Relaxed structures: I41/amd MoB(001) on F-43m InSb(110)

6 cells of MoB(001) on 2 of InSb(110), with [010] along [001]; the film is strained by +4.8% and −1.2% in the plane and −1.2% along its normal. The learned potential PET-MAD placed the film on the substrate, for up to three pairs of terminations. DFT then relaxed up to 6 Å on each side of the interface, with the rest of the substrate held and the rest of the film rigid, and the same atoms of each slab alone.

The interface (36 B, 20 In, 36 Mo and 20 Sb atoms), relaxed in r2SCAN+rVV10:
112
Lattice="0 6.5275 0 -9.2313 0 0 0 0 48" pbc="T T F"
Sb -4.616 5.098 6.996
Sb 0 5.098 6.996
In -6.927 3.734 7.813
In -2.311 3.734 7.813
In -9.225 6.472 9.497
In -4.609 6.472 9.497
Sb -6.917 1.583 9.591
Sb -2.302 1.583 9.591
In -6.923 3.264 11.865
In -2.308 3.264 11.865
Sb -4.616 4.896 11.865
Sb 0 4.896 11.865
In -4.616 0 14.173
In 0 0 14.173
Sb -6.923 1.632 14.173
Sb -2.308 1.632 14.173
In -6.923 3.264 16.481
In -2.308 3.264 16.481
Sb -4.616 4.896 16.481
Sb 0 4.896 16.481
In -4.616 0 18.789
In 0 0 18.789
Sb -6.923 1.632 18.789
Sb -2.308 1.632 18.789
In -6.923 3.264 21.097
In -2.308 3.264 21.097
Sb -4.616 4.896 21.097
Sb 0 4.896 21.097
In -4.616 0 23.404
In 0 0 23.404
Sb -6.923 1.632 23.404
Sb -2.308 1.632 23.404
In -6.929 3.503 25.411
Sb -4.539 4.902 25.725
Sb -0.085 4.904 25.727
In -2.311 3.06 25.971
Sb -2.309 0.939 28.026
Sb -6.923 2.266 27.992
In -8.707 6.494 27.956
In -5.141 6.492 27.956
B -2.31 2.161 30.043
B -8.508 2.116 30.115
B -5.343 2.115 30.116
B -8.479 5.334 30.052
B -5.372 5.334 30.052
B -2.31 5.337 30.091
Mo -6.926 0.464 30.42
Mo -3.835 0.492 30.435
Mo -0.785 0.492 30.435
Mo -6.925 3.686 30.387
Mo -3.836 3.756 30.497
Mo -0.784 3.756 30.497
Mo -8.452 2.089 32.34
Mo -5.399 2.089 32.34
Mo -2.31 2.076 32.325
Mo -8.46 5.413 32.3
Mo -5.391 5.413 32.3
Mo -2.31 5.41 32.338
B -3.849 3.745 32.941
B -0.77 3.745 32.941
B -6.926 3.751 32.949
B -6.926 0.478 33.001
B -3.856 0.484 32.997
B -0.764 0.484 32.997
B -8.463 0.478 34.03
B -5.388 0.478 34.03
B -2.31 0.483 34.033
B -2.31 3.747 33.993
B -8.461 3.752 33.988
B -5.39 3.752 33.988
Mo -6.926 2.128 34.711
Mo -3.849 2.13 34.703
Mo -0.771 2.13 34.703
Mo -6.926 5.365 34.699
Mo -3.854 5.361 34.7
Mo -0.766 5.361 34.7
Mo -8.464 0.482 36.469
Mo -5.387 0.482 36.469
Mo -2.31 0.482 36.469
Mo -8.464 3.746 36.469
Mo -5.387 3.746 36.469
Mo -2.31 3.746 36.469
B -6.926 2.114 37.143
B -3.849 2.114 37.143
B -0.772 2.114 37.143
B -6.926 5.378 37.143
B -3.849 5.378 37.143
B -0.772 5.378 37.143
B -6.927 0.48 38.238
B -3.85 0.48 38.238
B -0.773 0.48 38.238
B -6.927 3.744 38.238
B -3.85 3.744 38.238
B -0.773 3.744 38.238
Mo -8.464 2.112 38.841
Mo -5.387 2.112 38.841
Mo -2.31 2.112 38.841
Mo -8.464 5.376 38.841
Mo -5.387 5.376 38.841
Mo -2.31 5.376 38.841
Mo -6.926 0.483 40.733
Mo -3.849 0.483 40.733
Mo -0.772 0.483 40.733
Mo -6.926 3.747 40.733
Mo -3.849 3.747 40.733
Mo -0.772 3.747 40.733
B -8.463 2.119 41.049
B -5.386 2.119 41.049
B -2.309 2.119 41.049
B -8.463 5.383 41.049
B -5.386 5.383 41.049
B -2.309 5.383 41.049

The strained slab of I41/amd MoB(001) alone (36 B and 36 Mo atoms), relaxed in r2SCAN+rVV10:
72
Lattice="0 6.5275 0 -9.2313 0 0 0 0 24" pbc="T T F"
B -8.463 2.096 6.498
B -5.386 2.096 6.498
B -2.309 2.096 6.498
B -8.463 5.36 6.498
B -5.386 5.36 6.498
B -2.309 5.36 6.498
Mo -6.925 0.465 6.886
Mo -3.847 0.465 6.886
Mo -0.77 0.465 6.886
Mo -6.925 3.729 6.886
Mo -3.847 3.729 6.886
Mo -0.77 3.729 6.886
Mo -8.463 2.097 8.734
Mo -5.386 2.097 8.734
Mo -2.309 2.097 8.734
Mo -8.463 5.36 8.734
Mo -5.386 5.36 8.734
Mo -2.309 5.36 8.734
B -6.925 0.465 9.374
B -3.848 0.465 9.374
B -0.77 0.465 9.374
B -6.925 3.729 9.374
B -3.848 3.729 9.374
B -0.77 3.729 9.374
B -8.463 0.465 10.425
B -5.386 0.465 10.425
B -2.309 0.465 10.425
B -8.463 3.728 10.425
B -5.386 3.728 10.425
B -2.309 3.728 10.425
Mo -6.925 2.097 11.106
Mo -3.848 2.097 11.106
Mo -0.77 2.097 11.106
Mo -6.925 5.361 11.106
Mo -3.848 5.361 11.106
Mo -0.77 5.361 11.106
Mo -8.463 0.465 12.874
Mo -5.386 0.465 12.874
Mo -2.309 0.465 12.874
Mo -8.463 3.728 12.874
Mo -5.386 3.728 12.874
Mo -2.309 3.728 12.874
B -6.925 2.097 13.548
B -3.848 2.097 13.548
B -0.771 2.097 13.548
B -6.925 5.361 13.548
B -3.848 5.361 13.548
B -0.771 5.361 13.548
B -6.926 0.463 14.643
B -3.849 0.463 14.643
B -0.772 0.463 14.643
B -6.926 3.726 14.643
B -3.849 3.726 14.643
B -0.772 3.726 14.643
Mo -8.463 2.095 15.246
Mo -5.386 2.095 15.246
Mo -2.309 2.095 15.246
Mo -8.463 5.359 15.246
Mo -5.386 5.359 15.246
Mo -2.309 5.359 15.246
Mo -6.925 0.466 17.138
Mo -3.848 0.466 17.138
Mo -0.771 0.466 17.138
Mo -6.925 3.73 17.138
Mo -3.848 3.73 17.138
Mo -0.771 3.73 17.138
B -8.462 2.101 17.455
B -5.385 2.101 17.455
B -2.308 2.101 17.455
B -8.462 5.365 17.455
B -5.385 5.365 17.455
B -2.308 5.365 17.455
